Relaxed structures: Fm-3m LaSb(100) on Pm-3m SrTiO3(110)

6 cells of LaSb(100) on 6 of SrTiO3(110), with [011] along [1-12]; the film is strained by +3.4% and −2.5% in the plane and +0.1% along its normal. The learned potential PET-MAD placed the film on the substrate, for up to three pairs of terminations. DFT then relaxed up to 6 Å on each side of the interface, with the rest of the substrate held and the rest of the film rigid, and the same atoms of each slab alone.

The interface (24 La, 126 O, 24 Sb, 42 Sr and 42 Ti atoms), relaxed in r2SCAN+rVV10:
258
Lattice="7.804 5.5182 0 -7.804 11.0365 0 0 0 44.8" pbc="T T F"
O -1.948 4.438 6.985
O 1.954 4.438 6.985
O 5.856 4.438 6.985
O -5.85 9.956 6.985
O -1.948 9.956 6.985
O 1.954 9.956 6.985
O 0.002 2.602 7.891
O -3.9 8.12 7.891
O 0.002 8.12 7.891
O 3.904 8.12 7.891
O -3.9 13.638 7.891
O 0.002 13.638 7.891
Ti -1.95 3.034 8.014
Ti 1.952 3.034 8.014
Ti -5.852 8.552 8.014
Ti -1.95 8.552 8.014
Ti 1.952 8.552 8.014
Ti -1.95 14.07 8.014
Sr 0.002 0.075 8.067
Sr -3.901 5.593 8.067
Sr 0.002 5.593 8.067
Sr 3.904 5.593 8.067
Sr -3.901 11.111 8.067
Sr 0.002 11.111 8.067
O -1.95 6.721 9.304
O 1.952 6.721 9.304
O 5.854 6.721 9.304
O -5.852 12.239 9.304
O -1.95 12.239 9.304
O 1.952 12.239 9.304
O -1.951 3.964 9.564
O 1.951 3.964 9.564
O -5.854 9.482 9.564
O -1.952 9.482 9.564
O 1.95 9.482 9.564
O -1.951 15.001 9.564
Sr 0.001 2.793 10.837
Sr 3.903 2.793 10.837
O 0 5.502 10.799
O 3.902 5.502 10.799
Ti -1.949 5.583 10.791
Ti 1.953 5.583 10.791
Ti 5.855 5.583 10.791
Sr -3.901 8.312 10.837
Sr 0.001 8.312 10.837
Sr 3.903 8.312 10.837
O -3.902 11.02 10.799
O 0 11.02 10.799
O 3.902 11.02 10.799
Ti -5.851 11.101 10.791
Ti -1.949 11.101 10.791
Ti 1.953 11.101 10.791
Sr 0.001 13.83 10.837
O 0 16.538 10.799
O 1.951 1.38 12.184
O -1.951 4.139 12.184
O 1.951 4.139 12.184
O 5.853 4.139 12.184
O -1.951 6.898 12.184
O 1.951 6.898 12.184
O 5.853 6.898 12.184
O -5.853 9.657 12.184
O -1.951 9.657 12.184
O 1.951 9.657 12.184
O -1.951 12.416 12.184
O 1.951 12.416 12.184
Sr 0 0 13.563
Ti -1.951 2.759 13.563
O 0 2.759 13.563
Ti 1.951 2.759 13.563
O 3.902 2.759 13.563
Sr -3.902 5.518 13.563
Sr 0 5.518 13.563
Sr 3.902 5.518 13.563
Ti -5.853 8.277 13.563
O -3.902 8.277 13.563
Ti -1.951 8.277 13.563
O 0 8.277 13.563
Ti 1.951 8.277 13.563
O 3.902 8.277 13.563
Sr -3.902 11.037 13.563
Sr 0 11.037 13.563
Ti -1.951 13.796 13.563
O 0 13.796 13.563
O 1.951 1.38 14.943
O -1.951 4.139 14.943
O 1.951 4.139 14.943
O 5.853 4.139 14.943
O -1.951 6.898 14.943
O 1.951 6.898 14.943
O 5.853 6.898 14.943
O -5.853 9.657 14.943
O -1.951 9.657 14.943
O 1.951 9.657 14.943
O -1.951 12.416 14.943
O 1.951 12.416 14.943
O 0 0 16.323
Sr 0 2.759 16.323
Sr 3.902 2.759 16.323
O -3.902 5.518 16.323
Ti -1.951 5.518 16.323
O 0 5.518 16.323
Ti 1.951 5.518 16.323
O 3.902 5.518 16.323
Ti 5.853 5.518 16.323
Sr -3.902 8.277 16.323
Sr 0 8.277 16.323
Sr 3.902 8.277 16.323
Ti -5.853 11.037 16.323
O -3.902 11.037 16.323
Ti -1.951 11.037 16.323
O 0 11.037 16.323
Ti 1.951 11.037 16.323
Sr 0 13.796 16.323
O 1.951 1.38 17.702
O -1.951 4.139 17.702
O 1.951 4.139 17.702
O 5.853 4.139 17.702
O -1.951 6.898 17.702
O 1.951 6.898 17.702
O 5.853 6.898 17.702
O -5.853 9.657 17.702
O -1.951 9.657 17.702
O 1.951 9.657 17.702
O -1.951 12.416 17.702
O 1.951 12.416 17.702
Sr 0 0 19.082
Ti -1.951 2.759 19.082
O 0 2.759 19.082
Ti 1.951 2.759 19.082
O 3.902 2.759 19.082
Sr -3.902 5.518 19.082
Sr 0 5.518 19.082
Sr 3.902 5.518 19.082
Ti -5.853 8.277 19.082
O -3.902 8.277 19.082
Ti -1.951 8.277 19.082
O 0 8.277 19.082
Ti 1.951 8.277 19.082
O 3.902 8.277 19.082
Sr -3.902 11.037 19.082
Sr 0 11.037 19.082
Ti -1.951 13.796 19.082
O 0 13.796 19.082
O -2.008 4.227 20.415
O 5.856 4.17 20.422
O 1.914 6.881 20.448
O -1.939 9.671 20.425
O 1.997 12.339 20.444
O 1.946 4.112 20.461
O 5.871 6.962 20.541
O -5.828 9.593 20.524
O -5.829 12.383 20.485
O -1.954 12.454 20.549
O -1.977 6.946 20.59
O 2.006 9.599 20.551
Sr 0.021 2.743 21.757
O -0.028 5.441 21.844
Ti -1.958 5.516 21.827
Ti 1.945 5.591 21.823
O 3.89 5.569 21.806
Sr -3.911 8.307 21.77
Sr 0.017 8.272 21.802
Sr 3.887 8.25 21.812
Ti -5.829 11.019 21.84
O 0.027 11.023 21.768
Ti 1.92 11.033 21.814
Sr -3.894 13.794 21.781
Sr -0.078 13.805 21.837
O 0.027 16.511 21.845
Ti 5.829 5.527 21.864
O -3.853 10.966 21.874
Ti -1.912 11.067 21.886
O 3.892 11.04 22.016
O -1.943 3.929 23.031
O -1.779 9.425 23.128
O 1.87 12.494 23.146
O -2.082 14.991 23.11
O 2.054 4.091 23.163
O 1.839 6.822 23.226
O -5.835 9.751 23.328
O -5.735 12.371 23.285
O 5.926 6.647 23.355
O 1.729 9.632 23.416
O -1.871 12.202 23.401
O -1.805 6.737 23.566
O 3.955 7.881 24.404
Sr -7.714 11.098 24.415
O 0.025 2.672 24.456
Ti -1.979 2.857 24.478
Ti 1.928 2.875 24.477
Sr -0.006 5.365 24.537
O -3.921 8.318 24.451
Sr -3.843 11.111 24.498
Ti 1.837 13.735 24.498
O -0.029 13.907 24.549
Sr 3.849 5.463 24.604
Sr -3.984 5.646 24.64
Ti -2.151 8.369 24.593
Ti 2.108 8.335 24.737
Sr 0.003 11.116 24.808
O -3.843 13.68 24.85
Ti -1.958 14.106 24.782
O 0.694 7.461 25.626
O -2.245 4.138 25.68
O 5.973 4.655 25.67
O -1.911 9.818 25.716
O 1.905 12.463 25.817
O 1.958 4.04 25.875
O 2.662 9.489 25.977
Sb -5.65 10.629 27.31
La 2.846 2.934 27.761
Sb -2.818 6.923 27.803
La 4.245 9.248 27.769
Sb -1.657 13.182 27.792
La 6.66 5.392 27.936
La 0.436 6.677 27.888
La -2.312 10.069 27.983
La 1.675 12.899 28.02
Sb -0.375 3.021 28.074
Sb 3.581 6.111 28.05
Sb 0.834 9.838 28.246
Sb 2.947 2.769 31.17
La -0.312 3.237 31.201
Sb 6.838 5.479 31.224
La 3.583 6.007 31.224
Sb 0.345 6.465 31.238
La -2.894 6.9 31.163
Sb 4.25 9.234 31.232
La -5.532 10.615 31.194
La -1.629 13.321 31.151
La 1.016 9.673 31.301
Sb -2.32 10.124 31.281
Sb 1.66 12.94 31.286
La 2.944 2.774 34.501
Sb -0.316 3.232 34.465
La 6.846 5.533 34.501
Sb 3.586 5.991 34.465
La 0.343 6.453 34.501
Sb -2.917 6.91 34.465
La 4.245 9.212 34.501
Sb 0.985 9.67 34.465
La -2.259 10.132 34.501
Sb -5.518 10.589 34.465
La 1.643 12.891 34.501
Sb -1.616 13.348 34.465
La -0.313 3.239 37.624
La 3.589 5.998 37.624
La -2.914 6.918 37.624
La 0.988 9.677 37.624
La -5.516 10.596 37.624
La -1.614 13.355 37.624
Sb 2.939 2.776 37.784
Sb 6.841 5.535 37.784
Sb 0.338 6.455 37.784
Sb 4.24 9.214 37.784
Sb -2.263 10.134 37.784
Sb 1.639 12.893 37.784

The strained slab of Fm-3m LaSb(100) alone (24 La and 24 Sb atoms), relaxed in r2SCAN+rVV10:
48
Lattice="7.804 5.5182 0 -7.804 11.0365 0 0 0 23.04" pbc="T T F"
Sb -0.26 3.245 6.589
Sb 3.642 6.004 6.589
Sb -2.861 6.924 6.589
Sb 1.041 9.683 6.589
Sb -5.462 10.602 6.589
Sb -1.56 13.362 6.589
La 2.992 2.785 6.723
La 6.894 5.544 6.723
La 0.391 6.464 6.723
La 4.293 9.223 6.723
La -2.211 10.143 6.723
La 1.691 12.902 6.723
Sb 2.992 2.782 9.905
La -0.259 3.242 9.863
Sb 6.894 5.541 9.905
La 3.643 6.001 9.863
Sb 0.391 6.461 9.905
La -2.861 6.921 9.863
Sb 4.293 9.22 9.905
La 1.041 9.68 9.863
Sb -2.211 10.14 9.905
La -5.462 10.599 9.863
Sb 1.691 12.899 9.905
La -1.56 13.358 9.863
Sb -0.264 3.236 13.127
Sb 3.638 5.995 13.127
Sb -2.865 6.914 13.127
Sb 1.037 9.673 13.127
Sb -5.467 10.593 13.127
Sb -1.565 13.352 13.127
La 2.996 2.778 13.164
La 6.898 5.537 13.164
La 0.394 6.457 13.164
La 4.296 9.216 13.164
La -2.207 10.136 13.164
La 1.695 12.895 13.164
La -0.261 3.243 16.286
La 3.641 6.002 16.286
La -2.862 6.921 16.286
La 1.04 9.68 16.286
La -5.464 10.6 16.286
La -1.562 13.359 16.286
Sb 2.991 2.78 16.447
Sb 6.893 5.539 16.447
Sb 0.39 6.459 16.447
Sb 4.292 9.218 16.447
Sb -2.211 10.138 16.447
Sb 1.691 12.897 16.447
